Relaxed structures: Ca3Hf on amorphous Al2O3

The learned potential PET-MAD made the oxide and the electrode by melting and quenching. DFT then relaxed the atoms toward forces of 0.1 eV/Å.

A periodic stack of oxide and electrode (Al58Ca24Hf8O87), relaxed in r2SCAN:
177
Lattice="10.5 0 0 0 10.5 0 0 0 26.6349" pbc="T T T"
O 3.735 4.243 0.256
O 6.478 3.302 0.376
O 9.329 4.186 0.448
Al 3.151 6.034 0.449
Al 0.564 0.473 0.506
O 4.252 1.339 0.711
Al 6.022 1.622 0.658
O 6.67 5.723 0.687
Al 3.69 10.093 0.821
Al 3.118 2.691 0.901
Al 5.728 7.277 0.957
O 1.87 9.803 0.955
O 1.366 5.88 1.217
Al 1.201 7.837 1.175
O 9.872 8.001 1.244
Al 7.689 4.447 1.268
O 5.092 9.284 1.56
Al 10.392 5.047 1.653
O 4.088 6.578 1.94
O 10.327 1.175 1.965
O 6.666 1.018 2.194
O 8.94 5.889 2.348
O 6.733 7.631 2.506
O 2.641 2.615 2.597
Al 8.628 7.762 2.658
Al 6.531 9.702 2.663
O 8.369 9.583 2.752
Al 0.898 2.308 2.877
O 7.662 3.868 2.939
O 1.737 7.788 2.927
O 0.326 3.966 2.985
Al 6.977 2.319 3.409
Al 3.064 6.54 3.353
Al 9.537 0.327 3.501
O 5.275 2.61 3.792
O 2.641 4.925 3.957
Al 8.242 5.348 3.994
Al 3.55 3.272 4.136
Al 5.883 7.375 4.117
O 0.798 1.209 4.196
O 8.352 1.486 4.302
O 8.675 7.253 4.381
Al 0.971 8.341 4.423
O 6.031 9.18 4.362
Al 0.852 4.777 4.607
O 4.13 7.263 4.612
O 6.552 5.795 4.656
O 10.166 9.555 4.7
O 9.561 4.804 5.059
O 3.461 1.641 5.211
O 0.963 6.685 5.166
O 2.275 9.302 5.231
Al 2.056 0.622 5.293
Al 5.218 2.223 5.601
O 4.412 3.883 5.749
O 6.881 3.248 5.856
O 1.365 3.608 5.851
Al 3.484 8.21 6.01
O 6.27 0.894 6.123
Al 8.012 1.838 6.072
Al 8.62 7.584 6.113
Al 6.107 9.642 6.118
Al 5.962 4.827 6.166
Al 10.139 10.072 6.507
O 7.324 8.543 6.699
O 1.013 0.721 6.754
Al 9.443 4.759 6.845
O 10.164 8.299 6.912
O 4.665 9.042 6.919
O 8.788 0.518 6.991
O 9.355 2.982 7.042
O 8.355 6.104 7.035
Al 0.866 6.975 6.966
Al 0.733 2.547 7.18
Ca 2.971 4.712 7.237
O 2.582 7.232 7.21
O 0.402 5.458 7.693
Ca 6.851 7.04 8.451
Ca 8.842 1.739 9.017
Ca 3.534 7.937 9.221
Ca 2.162 1.185 9.729
Ca 0.829 4.701 9.978
Ca 5.251 3.978 10.359
Ca 5.897 10.497 10.828
Ca 10.158 9.028 11.123
Ca 8.255 5.489 11.75
Hf 5.471 7.496 12.203
Hf 2.903 8.95 12.286
Hf 3.275 5.848 12.364
Ca 8.815 1.765 12.619
Ca 2.071 2.38 13.299
Hf 0.904 6.818 13.501
Ca 8.298 8.288 14.34
Ca 5.759 4.694 14.393
Ca 5.177 0.22 14.532
Hf 1.115 9.528 14.527
Hf 3.471 7.702 14.815
Ca 9.543 4.545 15.339
Hf 2.524 5.061 15.288
Ca 9.138 0.963 16.138
Hf 0.835 7.114 16.405
Ca 3.004 10.089 17.562
Ca 7.446 6.79 17.728
Ca 5.325 3.164 17.94
Ca 1.351 3.416 18.031
Ca 3.59 6.46 18.357
Al 0.068 0.513 18.968
O 3.814 8.647 19.323
O 1.629 10.271 19.348
Ca 7.522 0.518 19.366
Ca 8.874 3.76 19.545
Al 0.717 6.553 19.486
O 7.304 5.402 19.566
Al 5.574 8.684 19.698
O 0.169 2.226 19.756
O 4.507 4.672 19.754
O 1.766 5.032 19.78
O 9.442 9.97 19.917
O 6.633 2.798 20.197
Al 2.448 9.136 20.345
O 9.582 6.942 20.435
Al 6.072 4.496 20.625
Al 3.071 4.43 20.79
Al 7.715 6.707 20.834
O 1.848 7.525 20.856
Al 9.539 8.659 21.035
Al 0.631 2.596 21.396
O 5.522 9.19 21.408
O 2.437 2.849 21.45
O 7.413 0.659 21.689
Al 6.199 2.042 21.847
O 7.99 8.237 21.843
O 10.331 4.08 21.862
O 2.677 10.007 21.916
O 6.996 5.451 21.986
O 5.082 3.569 22.068
O 3.325 5.457 22.303
O 10.414 1.275 22.404
Al 2.39 6.956 22.45
O 0.046 9.067 22.417
O 4.782 1.042 22.509
Al 7.044 9.57 22.548
Al 4.366 9.645 22.651
Al 3.393 2.064 22.751
O 7.501 2.795 22.903
Al 8.681 1.394 22.954
Al 1.178 10.419 22.968
Al 10.495 4.969 23.336
O 0.857 6.544 23.335
Al 4.425 4.537 23.412
Al 7.327 4.486 23.438
O 3.425 8.049 23.427
O 2.097 1.286 23.744
O 5.792 9.391 23.823
O 8.258 10.378 23.846
Al 0.094 8.105 23.921
O 3.401 3.3 24.124
O 8.885 4.838 24.197
O 5.849 4.688 24.481
O 1.332 9.304 24.482
O 0.673 3.896 24.665
O 9.068 2.09 24.911
Al 1.903 2.641 24.876
O 9.418 7.69 25.043
Al 2.84 8.521 25.056
Al 8.359 0.605 25.44
Al 9.545 3.68 25.41
Al 5.9 9.48 25.555
O 4.097 9.539 25.796
O 6.67 0.568 26.023
O 4.675 6.519 26.179
Al 5.483 4.833 26.286
O 2.256 7.495 26.359
Al 8.875 8.486 26.436
O 9.541 10.231 26.407
O 7.024 8.415 26.491
O 1.673 2.009 26.56

A periodic stack of oxide and electrode (Al58Ca24Hf8O87), relaxed in r2SCAN:
177
Lattice="10.5 0 0 0 10.5 0 0 0 26.6847" pbc="T T T"
O 4.886 2.574 0.022
O 4.235 5.442 0.1
O 10.435 7.439 0.185
Al 5.993 8.662 0.32
O 5.974 10.371 0.349
O 7.129 4.332 0.394
Al 5.435 4.234 0.561
O 0.665 1.733 0.714
O 7.736 8.247 0.728
Al 0.948 3.483 0.832
Al 2.704 5.503 1.008
Al 5.803 1.39 1.06
O 0.572 9.687 1.215
O 4.696 8.115 1.32
Al 8.192 3.571 1.51
O 7.496 1.861 1.632
O 9.969 4.045 1.657
O 2.507 3.837 1.769
Al 0.513 7.997 1.913
O 1.882 6.731 2.003
Al 0.782 0.656 2.193
O 5.196 4.236 2.44
Al 7.901 7.831 2.427
O 4.663 1.563 2.464
O 9.461 7.036 2.565
Al 8.123 0.636 2.793
Al 3.775 3.129 2.799
O 8.048 4.587 3.034
Al 9.728 5.298 2.979
O 6.48 6.931 3.019
Al 4.837 7.759 2.98
O 2.21 0.757 3.112
O 9.835 0.931 3.173
O 7.792 9.384 3.314
Al 3.824 0.307 3.441
Al 6.418 5.171 3.407
O 1.016 8.338 3.735
O 3.861 6.539 3.837
Al 1.992 6.766 3.823
O 4.516 9.223 3.915
O 0.624 5.505 4.07
O 7.683 1.379 4.322
O 3.16 3.248 4.477
Al 9.421 1.287 5.006
O 4.336 0.821 5.056
O 6.41 5.21 5.158
Al 7.844 9.255 5.155
O 0.055 2.58 5.332
Al 0.525 9.01 5.343
O 9.48 9.998 5.449
Al 1.669 3.209 5.548
O 2.196 6.666 5.648
Al 3.954 6.413 5.677
Al 4.062 2.356 5.787
Al 4.69 9.661 5.797
Al 6.881 1.43 5.886
O 9.253 5.167 5.937
Al 0.45 5.953 5.876
O 7.851 7.733 5.947
O 6.516 10.15 5.982
Al 7.729 6.027 6.114
O 5.713 2.706 6.3
O 1.737 9.857 6.257
O 0.092 7.634 6.421
O 4.566 7.916 6.378
O 8.45 1.918 6.583
O 4.151 4.941 6.595
O 2.593 2.195 6.739
O 1.079 4.458 6.653
Al 9.716 3.561 6.806
Al 5.786 4.454 6.76
O 4.065 10.227 7.431
Al 2.404 0.491 7.53
O 7.002 5.387 7.592
Ca 2.325 8.035 7.643
Ca 9.273 8.438 8.036
Ca 5.509 8.852 8.524
Ca 1.671 3.765 8.788
Ca 8.429 1.713 8.896
Ca 8.184 5.163 9.477
Ca 4.407 1.632 10.352
Ca 0.94 0.257 10.509
Ca 4.777 5.609 10.946
Ca 0.804 6.57 11.443
Ca 7.779 9.761 11.749
Hf 7.02 2.994 11.872
Hf 10.016 3.406 11.984
Ca 3.582 8.816 12.287
Hf 2.608 3.725 12.841
Hf 8.162 5.423 12.978
Hf 5.561 4.525 13.966
Ca 0.861 1.111 14.069
Ca 5.103 1.222 14.119
Hf 8.281 2.852 14.406
Hf 0.269 4.86 14.361
Hf 2.988 6.056 14.49
Ca 10.176 8.223 14.731
Ca 6.122 7.948 14.766
Ca 2.867 3.308 16.18
Ca 8.067 5.49 16.404
Ca 2.965 9.423 16.384
Ca 9.979 2.198 17.526
Ca 6.203 2.5 17.768
Ca 4.935 6.286 17.847
Ca 0.764 6.204 17.954
Ca 7.594 8.996 18.436
Al 8.372 4.461 19.244
O 9.238 2.919 19.555
O 4.182 7.546 19.625
O 2.167 5.156 19.673
O 1.398 7.83 19.712
O 5.941 9.933 19.76
O 5.98 2.368 20.012
Al 2.712 6.744 20.141
O 1.187 2.317 20.348
Al 9.215 6.712 20.412
Al 4.569 9.082 20.442
O 3.018 10.171 20.416
O 0.094 0.003 20.538
O 8.592 8.387 20.489
Al 1.416 9.33 20.574
Al 6.521 0.838 20.663
Al 9.949 1.842 20.747
O 3.54 2.785 20.773
Al 2.064 3.815 20.776
O 8.012 5.416 20.802
O 8.266 0.788 20.912
Al 2.565 1.313 20.993
Al 5.164 3.359 21.271
Al 9.119 9.805 21.316
O 5.245 5.161 21.441
O 2.806 6.65 21.908
O 10.126 6.655 22.013
O 4.82 8.51 22.125
O 5.722 0.61 22.234
Al 7 5.115 22.204
O 6.94 3.263 22.294
O 1.278 8.88 22.313
Al 4.628 6.632 22.434
O 10.01 2.505 22.468
O 1.9 0.979 22.621
O 1.923 3.912 22.608
Al 1.255 7.148 22.605
O 9.465 10.003 23.049
O 4.692 3.144 23.093
O 6.43 6.588 23.061
Al 8.485 3.006 23.183
Al 5.923 1.908 23.472
Al 1.19 2.406 23.513
O 8.509 4.772 23.497
Al 5.156 9.784 23.496
Al 0.757 10.234 23.452
Al 9.517 6.18 23.634
Al 3.358 4.087 23.716
O 3.991 5.767 24.025
O 7.668 1.673 24.114
O 6.893 9.385 24.072
O 0.717 6.424 24.177
Al 8.32 0.011 24.339
Al 6.965 7.627 24.329
O 4.862 0.857 24.493
O 0.402 1.229 24.619
O 4.12 8.72 24.598
O 8.666 7.352 24.728
O 2.634 2.861 24.815
O 1.13 9.336 24.968
Al 4.25 6.798 25.487
Al 3.707 1.625 25.59
Al 2.764 9.155 25.596
O 5.932 7.369 25.722
O 9.21 10.048 25.817
Al 1.069 6.583 25.868
O 2.636 7.376 26.107
Al 0.6 0.277 26.157
O 2.71 0.309 26.243
Al 9.081 8.334 26.228
O 1.375 4.986 26.566

A periodic stack of oxide and electrode (Al58Ca24Hf8O87), relaxed in r2SCAN:
177
Lattice="10.5 0 0 0 10.5 0 0 0 26.5877" pbc="T T T"
Al 1.809 8.433 0.023
O 4.636 3.012 0.145
Al 3.718 1.496 0.212
O 5.762 7.657 0.358
Al 9.802 9.969 0.41
O 5.116 0.166 0.54
Al 2.09 5.816 0.622
Al 4.576 8.999 0.64
O 1.194 9.938 0.622
Al 9.382 5.581 0.706
Al 6.203 3.421 0.76
O 8.738 3.873 0.873
Al 6.785 0.271 1.01
O 9.875 1.153 1.061
O 7.115 1.983 1.153
O 0.46 5.365 1.427
O 8.249 6.726 1.367
Al 1.233 1.122 1.496
O 2.387 7.431 1.452
Al 6.51 6.549 1.575
O 5.804 4.922 1.725
Al 8.816 2.328 1.83
O 9.719 8.817 1.774
O 3.123 1.353 1.973
O 2.724 4.741 2.022
O 4.238 9.004 2.41
O 7.023 9.697 2.444
Al 8.221 8.252 2.597
Al 4.29 4.913 2.706
O 0.745 2.645 2.799
Al 1.182 4.345 2.765
Al 3.133 7.742 3.013
O 0.816 0.129 3.158
O 6.763 7.264 3.178
Al 0.254 8.996 3.214
Al 3.86 1.812 3.494
O 8.318 2.194 3.464
O 4.268 6.476 3.523
Al 5.529 9.667 3.477
O 5.415 0.949 3.709
O 4.481 3.531 3.776
O 1.664 8.089 4.008
O 9.266 8.435 4.084
Al 1.013 1.507 4.188
Al 6.975 1.632 4.375
O 1.222 4.818 4.484
O 2.671 1.562 4.739
Al 5.86 7.088 4.703
O 5.255 8.749 4.927
O 7.549 0.361 5.402
Al 5.107 3.987 5.413
O 8.801 4.527 5.456
O 6.479 2.889 5.566
Al 10.345 5.123 5.639
O 0.179 1.272 5.73
O 5.638 5.631 5.69
Al 1.538 7.584 5.76
Al 8.957 7.979 5.753
O 10.368 6.878 5.982
O 7.329 7.379 5.955
Al 2.356 4.616 6.082
Al 9.055 0.571 6.218
O 2.596 6.312 6.297
Al 7.876 3.535 6.492
O 3.775 3.704 6.498
Ca 2.632 0.395 6.816
O 0.783 4.08 6.822
O 9.246 9.405 6.762
O 1.758 8.809 6.94
Ca 6.404 9.5 6.92
O 8.903 2.187 7.137
Al 0.191 2.438 7.181
Al 6.567 6.256 7.335
O 7.043 4.478 7.715
Ca 3.426 7.521 8.151
O 1.342 1.775 8.281
Ca 5.127 3.046 8.459
Ca 10.427 8.606 8.529
Ca 8.016 4.91 9.728
Hf 4.853 0.019 9.809
Al 1.628 0.494 9.755
Ca 1.488 3.501 10.011
Hf 6.369 7.996 10.087
Hf 7.882 0.258 10.504
Ca 4.489 5.171 11.538
Hf 6.055 2.147 11.745
Ca 2.837 8.397 11.684
Hf 3.167 1.152 12.032
Hf 0.244 1.036 12.113
Ca 9.519 8.286 12.107
Hf 5.732 9.847 12.389
Ca 9.106 3.89 12.844
Hf 8.135 0.622 13.464
Ca 6.771 6.936 13.642
Ca 2.159 3.478 14.118
Ca 1.382 10.048 14.81
Ca 6.066 3.404 14.859
Ca 4.981 0.086 15.52
Ca 3.68 6.942 15.531
Ca 10.197 5.966 16.012
Ca 9.565 2.263 16.239
Ca 8.353 8.975 16.352
Ca 3.598 3.529 17.64
O 9.012 7.161 17.551
Ca 7.008 5.885 17.776
Ca 2.447 9.842 18.692
Al 9.744 4.194 18.85
Ca 6.432 0.907 19.027
Al 9.841 7.296 19.087
O 2.345 4.025 19.314
O 0.568 8.534 19.289
O 0.024 2.635 19.538
O 0.13 5.671 19.457
Al 4.976 5.057 20.098
O 6.627 6.098 20.124
O 8.444 0.628 20.2
Al 1.672 2.678 20.229
O 8.608 7.965 20.233
O 2.27 1.046 20.282
O 8.459 3.809 20.335
Al 1.793 5.349 20.41
Al 9.175 2.172 20.554
O 3.56 5.951 20.848
O 2.821 8.828 20.816
Al 1.113 8.506 20.945
Al 8.831 9.591 21.008
Al 3.83 0.766 21.175
Al 7.408 4.884 21.238
Al 7.099 7.479 21.268
O 5.846 4.137 21.536
O 1.255 6.79 21.455
O 1.452 3.866 21.639
Al 3.643 7.553 21.741
O 5.386 7.843 21.876
O 7.355 9.214 21.906
O 10.42 9.474 21.855
O 3.721 2.412 21.985
O 9.559 2.132 22.251
O 7.831 6.175 22.405
Al 5.319 2.867 22.663
Al 5.775 9.426 22.683
O 4.213 10.268 22.725
Al 2.738 3.644 23.021
O 6.686 1.894 23.099
Al 0.86 6.213 23.058
O 10.056 5.024 23.206
Al 10.417 3.321 23.259
Al 8.326 1.562 23.449
O 3.113 7.916 23.493
O 2.328 5.372 23.574
O 10.274 7.512 23.566
Al 10.418 9.357 23.736
O 8.778 10.398 23.759
O 1.444 2.684 23.901
O 4.343 3.652 23.94
Al 8.911 6.372 23.923
O 1.47 10.223 24.128
Al 3.278 9.701 24.2
O 6.088 9.177 24.448
O 9.084 2.767 24.56
O 4.996 6.226 24.648
Al 3.137 6.514 24.72
O 7.792 7.484 24.8
Al 1.836 1.321 24.935
Al 8.053 9.271 24.977
O 3.517 0.812 25.108
Al 6.061 7.497 25.098
Al 4.78 4.463 25.414
O 9.149 5.45 25.539
O 9.905 9.108 25.466
Al 8.366 3.888 25.661
O 6.626 4.175 25.777
O 1.563 6.91 25.754
O 3.429 8.794 25.902
O 3.365 5.292 26.122
O 7.939 10.067 26.543
O 1.829 1.929 26.575
